Relaxed structures: Fm-3m Cu(110) on Pna21 BiInO3(010)

6 cells of Cu(110) on 1 of BiInO3(010), with [1-1-1] along [100]; the film is strained by −3.4% and −4.8% in the plane and +4.6% along its normal. The learned potential PET-MAD placed the film on the substrate, for up to three pairs of terminations. DFT then relaxed up to 6 Å on each side of the interface, with the rest of the substrate held and the rest of the film rigid, and the same atoms of each slab alone.

The interface (Bi14Cu60In14O42), relaxed in r2SCAN+rVV10:
130
Lattice="5.9716 0 0 0 8.3225 0 0 0 44.8" pbc="T T F"
O 4.521 7.03 6.532
O 4.237 1.939 6.676
O 5.772 4.326 7.051
Bi 3.586 3.946 7.236
Bi 3.062 8.303 7.202
In 0.108 2.243 7.647
In 0.149 6.371 7.595
O 0.465 0.245 8.23
O 2.163 6.227 8.191
O 1.917 2.888 8.455
O 4.623 3.124 9.123
O 3.402 0.262 9.379
O 5.121 6.324 9.504
In 3.037 6.462 10.133
In 2.985 2.256 10.192
Bi 5.676 0.025 10.274
Bi 0.399 4.254 10.252
O 2.676 4.474 10.891
O 0.992 2.202 11.098
O 1.297 7.114 11.294
O 4.215 7.118 11.913
O 3.966 2.22 12.11
O 5.694 4.45 12.364
Bi 2.635 0.013 13.014
In 5.971 2.306 13.009
Bi 3.336 4.175 13
In 0.001 6.467 13.005
O 0.278 0.289 13.65
O 2.005 6.381 13.904
O 1.757 2.957 14.101
O 4.743 2.957 14.722
O 4.991 6.381 14.919
O 3.264 0.289 15.173
Bi 5.621 0.013 15.809
In 2.985 2.306 15.814
Bi 0.35 4.175 15.823
In 2.987 6.467 15.818
O 2.708 4.45 16.459
O 0.981 2.22 16.713
O 1.229 7.118 16.91
O 4.215 7.118 17.531
O 3.966 2.22 17.728
O 5.694 4.45 17.982
Bi 2.635 0.013 18.632
In 5.971 2.306 18.627
Bi 3.336 4.175 18.618
In 0.001 6.467 18.623
O 0.278 0.289 19.268
O 2.005 6.381 19.523
O 1.757 2.957 19.719
O 4.732 2.979 20.352
O 4.925 6.38 20.516
O 3.222 0.295 20.795
In 2.988 2.313 21.444
Bi 0.336 4.226 21.368
Bi 5.632 8.307 21.408
In 2.939 6.516 21.457
O 2.738 4.473 22.122
O 0.982 2.223 22.224
O 1.096 6.996 22.431
O 4.204 7.129 23.204
O 3.975 2.009 23.37
O 5.61 4.395 23.473
In 0.004 2.276 24.076
Bi 2.901 0.165 24.345
Bi 3.251 4.365 24.256
In 0.028 6.414 24.269
O 2.068 6.203 24.882
O 0.056 0.302 24.958
O 1.711 2.956 25.117
Cu 4.685 0.86 26.463
Cu 4.819 5.163 26.631
Cu 2.817 6.532 26.64
Cu 2.752 2.291 26.657
Cu 0.766 3.741 26.659
Cu 0.777 7.917 26.678
Cu 2.785 0.269 27.936
Cu 4.746 3 27.856
Cu 2.793 4.429 27.936
Cu 0.797 5.818 27.943
Cu 4.769 7.193 27.947
Cu 0.741 1.636 27.973
Cu 2.77 2.348 29.243
Cu 0.771 3.728 29.226
Cu 2.783 6.504 29.246
Cu 0.787 7.888 29.246
Cu 4.756 0.951 29.256
Cu 4.76 5.095 29.255
Cu 2.773 0.266 30.577
Cu 0.781 1.652 30.569
Cu 4.757 3.028 30.563
Cu 2.768 4.421 30.569
Cu 0.779 5.807 30.564
Cu 4.764 7.192 30.565
Cu 4.762 0.954 31.877
Cu 2.769 2.344 31.876
Cu 0.777 3.728 31.87
Cu 4.759 5.115 31.875
Cu 2.769 6.502 31.868
Cu 0.779 7.892 31.876
Cu 2.769 0.261 33.188
Cu 0.778 1.648 33.188
Cu 4.759 3.035 33.188
Cu 2.769 4.422 33.188
Cu 0.778 5.809 33.188
Cu 4.759 7.196 33.188
Cu 4.76 0.954 34.485
Cu 2.769 2.341 34.485
Cu 0.779 3.728 34.485
Cu 4.76 5.115 34.485
Cu 2.769 6.502 34.485
Cu 0.779 7.889 34.485
Cu 2.77 0.259 35.779
Cu 0.78 1.646 35.779
Cu 4.761 3.034 35.779
Cu 2.77 4.421 35.779
Cu 0.78 5.808 35.779
Cu 4.761 7.195 35.779
Cu 4.76 0.953 37.112
Cu 2.769 2.34 37.112
Cu 0.779 3.727 37.112
Cu 4.76 5.114 37.112
Cu 2.769 6.501 37.112
Cu 0.779 7.888 37.112
Cu 2.768 0.26 38.337
Cu 0.777 1.647 38.337
Cu 4.758 3.034 38.337
Cu 2.768 4.421 38.337
Cu 0.777 5.808 38.337
Cu 4.758 7.195 38.337

The strained slab of Fm-3m Cu(110) alone (Cu60), relaxed in r2SCAN+rVV10:
60
Lattice="5.9716 0 0 0 8.3225 0 0 0 25.6" pbc="T T F"
Cu 4.745 0.96 6.953
Cu 2.755 2.347 6.953
Cu 0.764 3.734 6.953
Cu 4.745 5.121 6.953
Cu 2.755 6.508 6.953
Cu 0.764 7.895 6.953
Cu 2.755 0.266 8.18
Cu 0.764 1.653 8.18
Cu 4.745 3.04 8.18
Cu 2.755 4.427 8.18
Cu 0.764 5.814 8.18
Cu 4.745 7.201 8.18
Cu 4.745 0.96 9.537
Cu 2.755 2.347 9.537
Cu 0.764 3.734 9.537
Cu 4.745 5.121 9.537
Cu 2.755 6.508 9.537
Cu 0.764 7.895 9.537
Cu 2.755 0.266 10.839
Cu 0.765 1.653 10.839
Cu 4.746 3.04 10.839
Cu 2.755 4.427 10.839
Cu 0.765 5.814 10.839
Cu 4.746 7.201 10.839
Cu 4.746 0.96 12.151
Cu 2.755 2.347 12.151
Cu 0.765 3.734 12.151
Cu 4.746 5.121 12.151
Cu 2.755 6.508 12.151
Cu 0.765 7.895 12.151
Cu 2.756 0.266 13.453
Cu 0.765 1.653 13.453
Cu 4.746 3.04 13.453
Cu 2.756 4.427 13.453
Cu 0.765 5.814 13.453
Cu 4.746 7.201 13.453
Cu 4.747 0.959 14.749
Cu 2.756 2.346 14.749
Cu 0.766 3.733 14.749
Cu 4.747 5.12 14.749
Cu 2.756 6.507 14.749
Cu 0.766 7.894 14.749
Cu 2.757 0.264 16.043
Cu 0.767 1.651 16.043
Cu 4.748 3.039 16.043
Cu 2.757 4.426 16.043
Cu 0.767 5.813 16.043
Cu 4.748 7.2 16.043
Cu 4.747 0.958 17.376
Cu 2.756 2.345 17.376
Cu 0.766 3.732 17.376
Cu 4.747 5.119 17.376
Cu 2.756 6.506 17.376
Cu 0.766 7.893 17.376
Cu 2.755 0.265 18.602
Cu 0.764 1.652 18.602
Cu 4.746 3.039 18.602
Cu 2.755 4.426 18.602
Cu 0.764 5.813 18.602
Cu 4.746 7.2 18.602
